Relaxed structures from a DFT study of an adlayer of CH2CHCHCH2 on Ru(0001)

They can include metastable forms and reference structures, such as a clean host or a free molecule. Learned potentials proposed many of the starting structures, and made any amorphous part.

A slab (C4H6Ru64), relaxed in rev-vdW-DF2 with the first 32 atoms held:
74
Lattice="10.8425 0 0 -5.4212 9.3898 0 0 0 25" pbc="T T F"
Ru 0 1.565 6
Ru 2.711 1.565 6
Ru 5.421 1.565 6
Ru 8.132 1.565 6
Ru -1.355 3.912 6
Ru 1.355 3.912 6
Ru 4.066 3.912 6
Ru 6.777 3.912 6
Ru -2.711 6.26 6
Ru 0 6.26 6
Ru 2.711 6.26 6
Ru 5.421 6.26 6
Ru -4.066 8.607 6
Ru -1.355 8.607 6
Ru 1.355 8.607 6
Ru 4.066 8.607 6
Ru 1.355 0.783 8.138
Ru 4.066 0.783 8.138
Ru 6.777 0.783 8.138
Ru 9.487 0.783 8.138
Ru 0 3.13 8.138
Ru 2.711 3.13 8.138
Ru 5.421 3.13 8.138
Ru 8.132 3.13 8.138
Ru -1.355 5.477 8.138
Ru 1.355 5.477 8.138
Ru 4.066 5.477 8.138
Ru 6.777 5.477 8.138
Ru -2.711 7.825 8.138
Ru 0 7.825 8.138
Ru 2.711 7.825 8.138
Ru 5.421 7.825 8.138
Ru -0.003 6.262 10.226
Ru 0.008 1.565 10.278
Ru 2.726 1.564 10.276
Ru 5.435 1.561 10.277
Ru 8.141 1.561 10.265
Ru -1.348 3.915 10.268
Ru 1.363 3.911 10.264
Ru 4.078 3.912 10.276
Ru 6.786 3.908 10.266
Ru 2.716 6.245 10.252
Ru -2.699 6.254 10.275
Ru 5.428 6.256 10.272
Ru -4.053 8.601 10.272
Ru -1.355 8.615 10.27
Ru 1.37 8.601 10.28
Ru 4.069 8.602 10.273
Ru 1.364 0.787 12.328
Ru 4.076 0.787 12.329
Ru 6.773 0.804 12.326
Ru 9.514 0.805 12.324
Ru 0.005 3.104 12.323
Ru 2.719 3.11 12.325
Ru 5.433 3.134 12.334
Ru 8.135 3.128 12.33
Ru -1.364 5.464 12.345
Ru 4.101 5.471 12.334
Ru 6.79 5.476 12.326
Ru -2.728 7.834 12.327
Ru -0.016 7.843 12.341
Ru 5.467 7.832 12.317
Ru 1.359 5.47 12.389
Ru 2.762 7.855 12.426
C 0.245 6.348 14.145
H 0.072 7.465 14.312
C 1.571 5.865 14.487
C 2.732 6.751 14.484
H -0.606 5.796 14.586
C 2.697 8.174 14.591
H 3.686 6.254 14.723
H 1.771 8.661 14.911
H 3.603 8.669 14.95
H 1.663 4.926 15.041

A slab (C4H6Ru64), relaxed in rev-vdW-DF2 with the first 32 atoms held:
74
Lattice="10.8425 0 0 -5.4212 9.3898 0 0 0 25" pbc="T T F"
Ru 0 1.565 6
Ru 2.711 1.565 6
Ru 5.421 1.565 6
Ru 8.132 1.565 6
Ru -1.355 3.912 6
Ru 1.355 3.912 6
Ru 4.066 3.912 6
Ru 6.777 3.912 6
Ru -2.711 6.26 6
Ru 0 6.26 6
Ru 2.711 6.26 6
Ru 5.421 6.26 6
Ru -4.066 8.607 6
Ru -1.355 8.607 6
Ru 1.355 8.607 6
Ru 4.066 8.607 6
Ru 1.355 0.783 8.138
Ru 4.066 0.783 8.138
Ru 6.777 0.783 8.138
Ru 9.487 0.783 8.138
Ru 0 3.13 8.138
Ru 2.711 3.13 8.138
Ru 5.421 3.13 8.138
Ru 8.132 3.13 8.138
Ru -1.355 5.477 8.138
Ru 1.355 5.477 8.138
Ru 4.066 5.477 8.138
Ru 6.777 5.477 8.138
Ru -2.711 7.825 8.138
Ru 0 7.825 8.138
Ru 2.711 7.825 8.138
Ru 5.421 7.825 8.138
Ru 0.004 1.562 10.275
Ru 2.722 1.558 10.281
Ru 5.421 1.563 10.272
Ru 8.135 1.554 10.267
Ru -1.345 3.906 10.263
Ru 1.361 3.908 10.284
Ru 4.078 3.909 10.271
Ru 6.789 3.908 10.27
Ru 2.714 6.248 10.263
Ru -2.701 6.258 10.268
Ru 0.006 6.258 10.268
Ru 5.425 6.258 10.265
Ru -4.059 8.6 10.273
Ru -1.351 8.605 10.271
Ru 1.354 8.61 10.252
Ru 4.074 8.602 10.26
Ru 1.373 0.777 12.328
Ru 4.06 0.788 12.331
Ru 6.755 0.828 12.348
Ru 0.015 3.146 12.329
Ru 2.724 3.121 12.331
Ru 5.426 3.131 12.327
Ru 8.129 3.164 12.32
Ru -1.378 5.454 12.329
Ru 4.098 5.452 12.319
Ru 6.78 5.48 12.331
Ru -2.709 7.822 12.33
Ru 5.458 7.801 12.324
Ru 9.506 0.794 12.385
Ru 1.342 5.454 12.352
Ru -0.021 7.803 12.362
Ru 2.723 7.785 12.377
C 1.402 7.227 14.157
C 8.099 0.017 14.293
H 7.109 0.57 14.348
H 0.426 7.779 14.357
C 2.606 7.979 14.492
C 9.274 0.806 14.555
H 1.345 6.218 14.609
H 9.113 1.826 14.915
H 10.118 0.294 15.031
H 3.401 7.49 15.062

A slab (C4H6Ru64), relaxed in rev-vdW-DF2 with the first 32 atoms held:
74
Lattice="10.8425 0 0 -5.4212 9.3898 0 0 0 25" pbc="T T F"
Ru 0 1.565 6
Ru 2.711 1.565 6
Ru 5.421 1.565 6
Ru 8.132 1.565 6
Ru -1.355 3.912 6
Ru 1.355 3.912 6
Ru 4.066 3.912 6
Ru 6.777 3.912 6
Ru -2.711 6.26 6
Ru 0 6.26 6
Ru 2.711 6.26 6
Ru 5.421 6.26 6
Ru -4.066 8.607 6
Ru -1.355 8.607 6
Ru 1.355 8.607 6
Ru 4.066 8.607 6
Ru 1.355 0.783 8.138
Ru 4.066 0.783 8.138
Ru 6.777 0.783 8.138
Ru 9.487 0.783 8.138
Ru 0 3.13 8.138
Ru 2.711 3.13 8.138
Ru 5.421 3.13 8.138
Ru 8.132 3.13 8.138
Ru -1.355 5.477 8.138
Ru 1.355 5.477 8.138
Ru 4.066 5.477 8.138
Ru 6.777 5.477 8.138
Ru -2.711 7.825 8.138
Ru 0 7.825 8.138
Ru 2.711 7.825 8.138
Ru 5.421 7.825 8.138
Ru 0.011 1.566 10.27
Ru 2.715 1.562 10.277
Ru 5.426 1.565 10.275
Ru 8.137 1.567 10.269
Ru -1.347 3.908 10.265
Ru 1.356 3.914 10.276
Ru 4.074 3.908 10.284
Ru 6.785 3.909 10.272
Ru -2.707 6.258 10.259
Ru 0.011 6.261 10.261
Ru 2.719 6.255 10.262
Ru 5.421 6.256 10.257
Ru -4.067 8.6 10.273
Ru -1.35 8.602 10.276
Ru 1.357 8.609 10.264
Ru 4.078 8.607 10.254
Ru 1.381 0.797 12.326
Ru 4.057 0.777 12.33
Ru 9.481 0.828 12.347
Ru 0.002 3.136 12.332
Ru 2.709 3.131 12.334
Ru 5.432 3.128 12.332
Ru 8.133 3.168 12.331
Ru 4.069 5.443 12.338
Ru -1.352 5.48 12.329
Ru 1.34 5.464 12.327
Ru 6.8 5.451 12.316
Ru -2.686 7.829 12.323
Ru -0.035 7.803 12.323
Ru 6.772 0.804 12.352
Ru 2.701 7.838 12.369
Ru 5.454 7.813 12.394
C 2.816 9.298 14.154
H 9.142 0.559 14.363
C 4.25 7.23 14.473
C 2.962 7.889 14.488
H 7.34 0.409 14.575
C 5.526 7.871 14.568
H 4.219 6.146 14.683
H 6.351 7.253 14.932
H 5.562 8.905 14.925
H 2.136 7.374 14.987

A slab (C4H6Ru64), relaxed in rev-vdW-DF2 with the first 32 atoms held:
74
Lattice="10.8425 0 0 -5.4212 9.3898 0 0 0 25" pbc="T T F"
Ru 0 1.565 6
Ru 2.711 1.565 6
Ru 5.421 1.565 6
Ru 8.132 1.565 6
Ru -1.355 3.912 6
Ru 1.355 3.912 6
Ru 4.066 3.912 6
Ru 6.777 3.912 6
Ru -2.711 6.26 6
Ru 0 6.26 6
Ru 2.711 6.26 6
Ru 5.421 6.26 6
Ru -4.066 8.607 6
Ru -1.355 8.607 6
Ru 1.355 8.607 6
Ru 4.066 8.607 6
Ru 1.355 0.783 8.138
Ru 4.066 0.783 8.138
Ru 6.777 0.783 8.138
Ru 9.487 0.783 8.138
Ru 0 3.13 8.138
Ru 2.711 3.13 8.138
Ru 5.421 3.13 8.138
Ru 8.132 3.13 8.138
Ru -1.355 5.477 8.138
Ru 1.355 5.477 8.138
Ru 4.066 5.477 8.138
Ru 6.777 5.477 8.138
Ru -2.711 7.825 8.138
Ru 0 7.825 8.138
Ru 2.711 7.825 8.138
Ru 5.421 7.825 8.138
Ru 5.432 6.249 10.235
Ru 0.003 1.565 10.262
Ru 2.717 1.568 10.277
Ru 5.427 1.563 10.274
Ru 8.151 1.562 10.272
Ru -1.347 3.909 10.262
Ru 1.359 3.911 10.273
Ru 4.068 3.907 10.272
Ru 6.785 3.914 10.279
Ru -2.71 6.255 10.268
Ru 0.008 6.259 10.267
Ru 2.711 6.254 10.28
Ru -4.061 8.609 10.26
Ru -1.349 8.601 10.274
Ru 1.357 8.605 10.269
Ru 4.079 8.603 10.253
Ru 1.386 0.797 12.317
Ru 4.059 0.777 12.332
Ru 6.746 0.804 12.318
Ru 0.007 3.144 12.329
Ru 2.71 3.132 12.329
Ru 5.426 3.101 12.325
Ru 8.126 3.155 12.322
Ru -1.353 5.478 12.328
Ru 1.341 5.471 12.33
Ru 6.796 5.465 12.348
Ru -2.681 7.84 12.321
Ru -0.001 7.823 12.329
Ru 2.661 7.821 12.349
Ru 9.467 0.796 12.392
Ru 4.057 5.446 12.357
Ru 5.445 7.816 12.389
C 5.264 6.435 14.158
H 4.303 5.855 14.347
C 3.994 8.618 14.303
H 3.023 8.033 14.357
C 5.202 7.85 14.499
C 9.314 0.638 14.564
H 6.117 5.883 14.598
H 8.347 1.01 14.912
H 10.176 1.115 15.043
H 6.02 8.3 15.07

A slab (C4H6Ru64), relaxed in rev-vdW-DF2 with the first 32 atoms held:
74
Lattice="10.8425 0 0 -5.4212 9.3898 0 0 0 25" pbc="T T F"
Ru 0 1.565 6
Ru 2.711 1.565 6
Ru 5.421 1.565 6
Ru 8.132 1.565 6
Ru -1.355 3.912 6
Ru 1.355 3.912 6
Ru 4.066 3.912 6
Ru 6.777 3.912 6
Ru -2.711 6.26 6
Ru 0 6.26 6
Ru 2.711 6.26 6
Ru 5.421 6.26 6
Ru -4.066 8.607 6
Ru -1.355 8.607 6
Ru 1.355 8.607 6
Ru 4.066 8.607 6
Ru 1.355 0.783 8.138
Ru 4.066 0.783 8.138
Ru 6.777 0.783 8.138
Ru 9.487 0.783 8.138
Ru 0 3.13 8.138
Ru 2.711 3.13 8.138
Ru 5.421 3.13 8.138
Ru 8.132 3.13 8.138
Ru -1.355 5.477 8.138
Ru 1.355 5.477 8.138
Ru 4.066 5.477 8.138
Ru 6.777 5.477 8.138
Ru -2.711 7.825 8.138
Ru 0 7.825 8.138
Ru 2.711 7.825 8.138
Ru 5.421 7.825 8.138
Ru 0.008 1.561 10.259
Ru 2.714 1.562 10.265
Ru 5.431 1.556 10.27
Ru 8.143 1.567 10.267
Ru -1.358 3.912 10.252
Ru 1.366 3.914 10.263
Ru 4.075 3.904 10.271
Ru 6.778 3.913 10.272
Ru -2.706 6.256 10.272
Ru 0.004 6.255 10.268
Ru 2.716 6.257 10.285
Ru 5.433 6.253 10.281
Ru -4.056 8.605 10.273
Ru -1.349 8.6 10.268
Ru 1.366 8.601 10.263
Ru 4.07 8.605 10.275
Ru 1.394 0.762 12.324
Ru 4.065 0.777 12.331
Ru 6.744 0.766 12.319
Ru 2.748 3.115 12.319
Ru 5.422 3.124 12.327
Ru 8.081 3.124 12.348
Ru 1.369 5.498 12.35
Ru 4.08 5.47 12.332
Ru 6.769 5.479 12.331
Ru -2.708 7.823 12.33
Ru 2.704 7.803 12.329
Ru 5.435 7.812 12.328
Ru 0.008 7.853 12.329
Ru 9.483 0.758 12.385
Ru 0.041 3.138 12.378
Ru -1.348 5.503 12.362
C -0.149 4.54 14.164
C 9.438 2.348 14.29
H 8.465 2.932 14.345
H -1.116 5.108 14.361
C -0.201 3.12 14.49
C 9.336 0.937 14.555
H 0.697 5.09 14.618
H 8.369 0.569 14.908
H 10.197 0.459 15.036
H 0.617 2.672 15.062

A slab (C8H12Ru64), relaxed in rev-vdW-DF2 with the first 32 atoms held:
84
Lattice="10.8425 0 0 -5.4212 9.3898 0 0 0 25" pbc="T T F"
Ru 0 1.565 6
Ru 2.711 1.565 6
Ru 5.421 1.565 6
Ru 8.132 1.565 6
Ru -1.355 3.912 6
Ru 1.355 3.912 6
Ru 4.066 3.912 6
Ru 6.777 3.912 6
Ru -2.711 6.26 6
Ru 0 6.26 6
Ru 2.711 6.26 6
Ru 5.421 6.26 6
Ru -4.066 8.607 6
Ru -1.355 8.607 6
Ru 1.355 8.607 6
Ru 4.066 8.607 6
Ru 1.355 0.783 8.138
Ru 4.066 0.783 8.138
Ru 6.777 0.783 8.138
Ru 9.487 0.783 8.138
Ru 0 3.13 8.138
Ru 2.711 3.13 8.138
Ru 5.421 3.13 8.138
Ru 8.132 3.13 8.138
Ru -1.355 5.477 8.138
Ru 1.355 5.477 8.138
Ru 4.066 5.477 8.138
Ru 6.777 5.477 8.138
Ru -2.711 7.825 8.138
Ru 0 7.825 8.138
Ru 2.711 7.825 8.138
Ru 5.421 7.825 8.138
Ru 4.071 3.919 10.231
Ru 1.36 8.614 10.231
Ru 0.002 1.558 10.271
Ru 2.724 1.563 10.272
Ru 5.42 1.572 10.27
Ru 8.151 1.56 10.284
Ru -1.347 3.908 10.264
Ru 1.366 3.908 10.284
Ru 6.787 3.898 10.262
Ru -2.708 6.253 10.271
Ru 0.013 6.257 10.272
Ru 2.71 6.266 10.27
Ru 5.44 6.255 10.284
Ru -4.058 8.603 10.264
Ru -1.345 8.603 10.284
Ru 4.077 8.592 10.262
Ru 1.397 0.786 12.313
Ru 4.047 0.766 12.321
Ru 6.768 0.781 12.325
Ru 2.706 3.116 12.336
Ru 8.16 3.143 12.318
Ru 0.029 3.152 12.319
Ru -1.313 5.481 12.313
Ru 1.337 5.461 12.321
Ru 4.057 5.476 12.325
Ru -2.681 7.847 12.319
Ru -0.004 7.811 12.336
Ru 5.449 7.838 12.318
Ru 9.542 0.816 12.445
Ru 5.425 3.122 12.398
Ru 6.831 5.511 12.445
Ru 2.714 7.817 12.398
C 4.339 4.005 14.151
C 1.628 8.699 14.15
H 6.855 0.424 14.296
H 4.146 5.12 14.296
C 5.677 3.556 14.493
C 6.813 4.478 14.497
C 2.966 8.251 14.493
C 4.102 9.173 14.497
C 9.432 1.207 14.594
H 3.499 3.443 14.599
C 6.722 5.902 14.594
H 0.788 8.137 14.599
H 7.779 4.023 14.763
H 5.067 8.718 14.764
H 8.481 1.649 14.91
H 5.772 6.344 14.91
H -0.532 1.741 14.963
H -3.241 6.436 14.962
H 5.782 2.633 15.073
H 3.071 7.328 15.072

A slab (C8H12Ru64), relaxed in rev-vdW-DF2 with the first 32 atoms held:
84
Lattice="10.8425 0 0 -5.4212 9.3898 0 0 0 25" pbc="T T F"
Ru 0 1.565 6
Ru 2.711 1.565 6
Ru 5.421 1.565 6
Ru 8.132 1.565 6
Ru -1.355 3.912 6
Ru 1.355 3.912 6
Ru 4.066 3.912 6
Ru 6.777 3.912 6
Ru -2.711 6.26 6
Ru 0 6.26 6
Ru 2.711 6.26 6
Ru 5.421 6.26 6
Ru -4.066 8.607 6
Ru -1.355 8.607 6
Ru 1.355 8.607 6
Ru 4.066 8.607 6
Ru 1.355 0.783 8.138
Ru 4.066 0.783 8.138
Ru 6.777 0.783 8.138
Ru 9.487 0.783 8.138
Ru 0 3.13 8.138
Ru 2.711 3.13 8.138
Ru 5.421 3.13 8.138
Ru 8.132 3.13 8.138
Ru -1.355 5.477 8.138
Ru 1.355 5.477 8.138
Ru 4.066 5.477 8.138
Ru 6.777 5.477 8.138
Ru -2.711 7.825 8.138
Ru 0 7.825 8.138
Ru 2.711 7.825 8.138
Ru 5.421 7.825 8.138
Ru 2.712 1.548 10.285
Ru 0.002 1.561 10.27
Ru 5.432 1.562 10.284
Ru 8.134 1.56 10.26
Ru -1.348 3.903 10.263
Ru 1.363 3.9 10.252
Ru 4.065 3.91 10.273
Ru 6.788 3.916 10.264
Ru 5.422 6.243 10.285
Ru -2.7 6.257 10.284
Ru 0.002 6.255 10.26
Ru 2.713 6.256 10.27
Ru -4.067 8.605 10.273
Ru -1.344 8.611 10.264
Ru 1.363 8.598 10.263
Ru 4.074 8.595 10.252
Ru 4.096 0.778 12.325
Ru 6.763 0.774 12.348
Ru 2.75 3.095 12.336
Ru 5.454 3.118 12.316
Ru -0.027 3.153 12.337
Ru 8.104 3.154 12.316
Ru -1.369 5.468 12.348
Ru 6.807 5.473 12.325
Ru -2.678 7.812 12.316
Ru -0.028 7.848 12.317
Ru 2.684 7.848 12.338
Ru 5.461 7.79 12.336
Ru 1.383 0.772 12.385
Ru 9.469 0.809 12.38
Ru 1.337 5.503 12.38
Ru 4.094 5.466 12.385
C 0.195 4.63 14.176
C 2.911 9.327 14.177
H 2.701 3.492 14.33
C 2.724 4.626 14.284
H 5.416 8.189 14.331
C 5.439 9.324 14.286
H 0.182 3.513 14.365
H 2.897 8.211 14.367
C 9.595 0.595 14.493
C 1.459 5.287 14.493
H 7.438 0.397 14.636
C 1.301 0.534 14.553
H -0.699 5.088 14.635
C 4.007 5.226 14.553
H 4.8 4.554 14.894
H -3.327 9.253 14.894
H 1.294 1.499 15.075
H 9.578 1.525 15.07
H 1.442 6.216 15.071
H 3.999 6.19 15.075

A slab (C8H12Ru64), relaxed in rev-vdW-DF2 with the first 32 atoms held:
84
Lattice="10.8425 0 0 -5.4212 9.3898 0 0 0 25" pbc="T T F"
Ru 0 1.565 6
Ru 2.711 1.565 6
Ru 5.421 1.565 6
Ru 8.132 1.565 6
Ru -1.355 3.912 6
Ru 1.355 3.912 6
Ru 4.066 3.912 6
Ru 6.777 3.912 6
Ru -2.711 6.26 6
Ru 0 6.26 6
Ru 2.711 6.26 6
Ru 5.421 6.26 6
Ru -4.066 8.607 6
Ru -1.355 8.607 6
Ru 1.355 8.607 6
Ru 4.066 8.607 6
Ru 1.355 0.783 8.138
Ru 4.066 0.783 8.138
Ru 6.777 0.783 8.138
Ru 9.487 0.783 8.138
Ru 0 3.13 8.138
Ru 2.711 3.13 8.138
Ru 5.421 3.13 8.138
Ru 8.132 3.13 8.138
Ru -1.355 5.477 8.138
Ru 1.355 5.477 8.138
Ru 4.066 5.477 8.138
Ru 6.777 5.477 8.138
Ru -2.711 7.825 8.138
Ru 0 7.825 8.138
Ru 2.711 7.825 8.138
Ru 5.421 7.825 8.138
Ru -0.006 6.263 10.221
Ru 0.016 1.562 10.28
Ru 2.728 1.56 10.264
Ru 5.436 1.563 10.294
Ru 8.141 1.556 10.273
Ru -1.345 3.912 10.273
Ru 1.363 3.907 10.25
Ru 4.074 3.912 10.276
Ru 6.783 3.906 10.276
Ru -2.701 6.25 10.272
Ru 2.713 6.249 10.251
Ru 5.422 6.25 10.269
Ru -4.06 8.608 10.263
Ru -1.357 8.614 10.267
Ru 1.371 8.597 10.283
Ru 4.062 8.605 10.275
Ru 4.096 0.809 12.333
Ru 6.777 0.797 12.328
Ru 9.486 0.821 12.315
Ru -0.011 3.127 12.312
Ru 2.734 3.15 12.306
Ru 5.427 3.141 12.334
Ru 8.147 3.12 12.326
Ru -1.341 5.448 12.33
Ru 4.068 5.452 12.325
Ru 6.771 5.45 12.338
Ru -0.006 7.837 12.324
Ru 5.428 7.797 12.322
Ru 1.367 0.825 12.405
Ru 1.35 5.47 12.397
Ru -2.724 7.812 12.377
Ru 2.759 7.856 12.444
C 0.245 6.372 14.142
C -4.045 7.262 14.159
H 0.078 7.49 14.295
H 5.774 7.721 14.336
C 2.396 0.179 14.464
C 1.572 5.898 14.491
C 2.719 6.802 14.498
C -2.918 8.12 14.486
C 1.184 0.931 14.571
H -0.607 5.817 14.581
H 6.816 6.246 14.596
C 2.655 8.227 14.598
H 3.337 0.714 14.682
H 3.673 6.317 14.758
H 0.284 0.425 14.934
H 1.275 1.961 14.928
H 1.716 8.7 14.903
H -2.077 7.693 15.04
H 3.539 8.745 14.979
H 1.669 4.967 15.059

A slab (C8H12Ru64), relaxed in rev-vdW-DF2 with the first 32 atoms held:
84
Lattice="10.8425 0 0 -5.4212 9.3898 0 0 0 25" pbc="T T F"
Ru 0 1.565 6
Ru 2.711 1.565 6
Ru 5.421 1.565 6
Ru 8.132 1.565 6
Ru -1.355 3.912 6
Ru 1.355 3.912 6
Ru 4.066 3.912 6
Ru 6.777 3.912 6
Ru -2.711 6.26 6
Ru 0 6.26 6
Ru 2.711 6.26 6
Ru 5.421 6.26 6
Ru -4.066 8.607 6
Ru -1.355 8.607 6
Ru 1.355 8.607 6
Ru 4.066 8.607 6
Ru 1.355 0.783 8.138
Ru 4.066 0.783 8.138
Ru 6.777 0.783 8.138
Ru 9.487 0.783 8.138
Ru 0 3.13 8.138
Ru 2.711 3.13 8.138
Ru 5.421 3.13 8.138
Ru 8.132 3.13 8.138
Ru -1.355 5.477 8.138
Ru 1.355 5.477 8.138
Ru 4.066 5.477 8.138
Ru 6.777 5.477 8.138
Ru -2.711 7.825 8.138
Ru 0 7.825 8.138
Ru 2.711 7.825 8.138
Ru 5.421 7.825 8.138
Ru 0.01 1.564 10.273
Ru 2.719 1.552 10.257
Ru 5.418 1.564 10.277
Ru 8.138 1.573 10.262
Ru -1.347 3.905 10.279
Ru 1.349 3.915 10.272
Ru 4.072 3.912 10.282
Ru 6.783 3.906 10.28
Ru -2.709 6.264 10.268
Ru 0.015 6.266 10.26
Ru 2.718 6.253 10.256
Ru 5.421 6.257 10.257
Ru -4.069 8.601 10.28
Ru -1.353 8.595 10.283
Ru 1.357 8.613 10.261
Ru 4.081 8.609 10.254
Ru 4.086 0.73 12.339
Ru 1.359 0.787 12.341
Ru 6.794 0.783 12.325
Ru 9.463 0.816 12.344
Ru -0.018 3.131 12.348
Ru 8.155 3.164 12.329
Ru -1.35 5.49 12.327
Ru 1.332 5.504 12.312
Ru 4.071 5.496 12.327
Ru 6.814 5.468 12.312
Ru -2.685 7.814 12.323
Ru -0.025 7.805 12.318
Ru 5.453 3.134 12.389
Ru 2.687 3.163 12.382
Ru 2.701 7.838 12.363
Ru 5.46 7.817 12.406
C 1.569 2.322 14.187
C 2.851 9.235 14.175
C 4.091 2.355 14.319
H 9.177 0.494 14.376
H 1.592 1.209 14.377
H 4.078 1.229 14.375
C 4.294 7.163 14.44
C 2.817 3.008 14.497
C 3.001 7.818 14.477
H 7.379 0.328 14.613
H 0.663 2.769 14.637
C 5.362 2.989 14.563
H 4.267 6.074 14.64
C 5.563 7.818 14.574
H 6.167 2.354 14.943
H 6.396 7.202 14.927
H 5.34 3.978 15.035
H 2.179 7.295 14.975
H 5.564 8.832 14.986
H 2.783 3.949 15.057

A slab (C12H18Ru64), relaxed in rev-vdW-DF2 with the first 32 atoms held:
94
Lattice="10.8425 0 0 -5.4212 9.3898 0 0 0 25" pbc="T T F"
Ru 0 1.565 6
Ru 2.711 1.565 6
Ru 5.421 1.565 6
Ru 8.132 1.565 6
Ru -1.355 3.912 6
Ru 1.355 3.912 6
Ru 4.066 3.912 6
Ru 6.777 3.912 6
Ru -2.711 6.26 6
Ru 0 6.26 6
Ru 2.711 6.26 6
Ru 5.421 6.26 6
Ru -4.066 8.607 6
Ru -1.355 8.607 6
Ru 1.355 8.607 6
Ru 4.066 8.607 6
Ru 1.355 0.783 8.138
Ru 4.066 0.783 8.138
Ru 6.777 0.783 8.138
Ru 9.487 0.783 8.138
Ru 0 3.13 8.138
Ru 2.711 3.13 8.138
Ru 5.421 3.13 8.138
Ru 8.132 3.13 8.138
Ru -1.355 5.477 8.138
Ru 1.355 5.477 8.138
Ru 4.066 5.477 8.138
Ru 6.777 5.477 8.138
Ru -2.711 7.825 8.138
Ru 0 7.825 8.138
Ru 2.711 7.825 8.138
Ru 5.421 7.825 8.138
Ru 8.14 1.548 10.247
Ru 5.445 6.268 10.218
Ru -0.008 1.564 10.288
Ru 2.705 1.558 10.255
Ru 5.416 1.558 10.28
Ru -1.353 3.91 10.269
Ru 1.351 3.907 10.286
Ru 4.07 3.904 10.267
Ru 6.776 3.911 10.267
Ru -2.71 6.247 10.274
Ru 2.71 6.248 10.257
Ru 0.013 6.251 10.276
Ru -4.057 8.614 10.271
Ru -1.346 8.609 10.256
Ru 1.37 8.606 10.293
Ru 4.058 8.59 10.301
Ru 1.348 0.786 12.318
Ru 6.767 0.799 12.322
Ru 9.515 0.755 12.325
Ru 2.72 3.13 12.301
Ru 5.412 3.117 12.325
Ru -1.34 5.508 12.326
Ru 1.359 5.467 12.335
Ru 6.748 5.486 12.31
Ru -0.006 7.803 12.324
Ru 5.423 7.829 12.327
Ru 4.053 0.81 12.396
Ru 0.017 3.154 12.396
Ru 8.102 3.151 12.384
Ru 4.076 5.468 12.379
Ru -2.711 7.809 12.367
Ru 2.668 7.845 12.45
C 6.971 2.39 14.198
C 5.154 6.298 14.169
C -1.354 7.16 14.19
H 6.968 1.291 14.414
H 9.485 1.304 14.418
C -1.348 2.42 14.356
C 2.658 6.627 14.446
H 5.287 7.407 14.35
H -0.375 7.66 14.423
C 8.221 3.079 14.501
C 3.834 5.765 14.473
C -2.55 7.941 14.489
C -2.538 9.383 14.47
C 4.048 0.822 14.56
H 6.063 2.857 14.624
C -0.079 3.064 14.579
H 6.014 5.75 14.599
H -1.338 6.138 14.615
C 2.677 8.05 14.614
H 1.907 0.464 14.68
H 1.706 6.105 14.663
H 3.874 1.839 14.93
H 4.956 0.364 14.968
H 0.728 2.44 14.971
H 8.19 4.039 15.027
H -0.11 4.062 15.033
H 3.753 4.82 15.019
H -3.385 7.453 14.999
H 1.765 8.51 15.006
H 3.593 8.505 15.005

A slab (C12H18Ru64), relaxed in rev-vdW-DF2 with the first 32 atoms held:
94
Lattice="10.8425 0 0 -5.4212 9.3898 0 0 0 25" pbc="T T F"
Ru 0 1.565 6
Ru 2.711 1.565 6
Ru 5.421 1.565 6
Ru 8.132 1.565 6
Ru -1.355 3.912 6
Ru 1.355 3.912 6
Ru 4.066 3.912 6
Ru 6.777 3.912 6
Ru -2.711 6.26 6
Ru 0 6.26 6
Ru 2.711 6.26 6
Ru 5.421 6.26 6
Ru -4.066 8.607 6
Ru -1.355 8.607 6
Ru 1.355 8.607 6
Ru 4.066 8.607 6
Ru 1.355 0.783 8.138
Ru 4.066 0.783 8.138
Ru 6.777 0.783 8.138
Ru 9.487 0.783 8.138
Ru 0 3.13 8.138
Ru 2.711 3.13 8.138
Ru 5.421 3.13 8.138
Ru 8.132 3.13 8.138
Ru -1.355 5.477 8.138
Ru 1.355 5.477 8.138
Ru 4.066 5.477 8.138
Ru 6.777 5.477 8.138
Ru -2.711 7.825 8.138
Ru 0 7.825 8.138
Ru 2.711 7.825 8.138
Ru 5.421 7.825 8.138
Ru 2.73 1.568 10.243
Ru 0.003 1.562 10.261
Ru 5.418 1.57 10.291
Ru 8.148 1.559 10.276
Ru -1.335 3.906 10.276
Ru 1.362 3.896 10.282
Ru 4.085 3.918 10.269
Ru 6.779 3.9 10.258
Ru 2.708 6.246 10.272
Ru -2.7 6.265 10.277
Ru 0.008 6.254 10.257
Ru 5.419 6.256 10.257
Ru -4.062 8.595 10.263
Ru -1.343 8.6 10.275
Ru 1.354 8.603 10.261
Ru 4.079 8.608 10.27
Ru 4.058 0.757 12.33
Ru 6.804 0.812 12.323
Ru 2.723 3.166 12.323
Ru 8.167 3.163 12.325
Ru -1.351 5.478 12.334
Ru 1.36 5.459 12.304
Ru 4.057 5.477 12.32
Ru 5.415 7.818 12.303
Ru -2.701 7.854 12.339
Ru 1.337 0.75 12.364
Ru 9.413 0.764 12.367
Ru 0.001 3.135 12.389
Ru 5.414 3.112 12.395
Ru 6.78 5.503 12.363
Ru 0.017 7.824 12.372
Ru 2.721 7.785 12.367
C 2.698 0.126 14.174
C 8.081 4.688 14.183
C 8.255 0.401 14.251
C 1.422 2.307 14.291
H 2.415 2.848 14.325
H 3.662 0.673 14.389
H 7.209 0.799 14.395
H 8.154 3.599 14.443
C 1.481 0.882 14.483
C 0.265 3.132 14.546
C 5.574 4.603 14.486
C 6.81 5.337 14.492
C 1.791 7.476 14.539
C 0.386 7.879 14.504
C 2.915 8.345 14.511
C 5.459 3.171 14.563
H -1.86 5.199 14.581
H -2.662 8.515 14.645
H 4.668 5.195 14.707
H 2.003 6.444 14.847
H 8.904 1.038 14.873
H 0.473 4.144 14.913
H 3.859 7.962 14.914
H 0.187 8.891 14.882
H 6.324 2.636 14.967
H 4.516 2.809 14.984
H 6.814 6.326 14.96
H -0.28 7.147 14.982
H 0.678 0.399 15.05
H -0.571 2.653 15.07
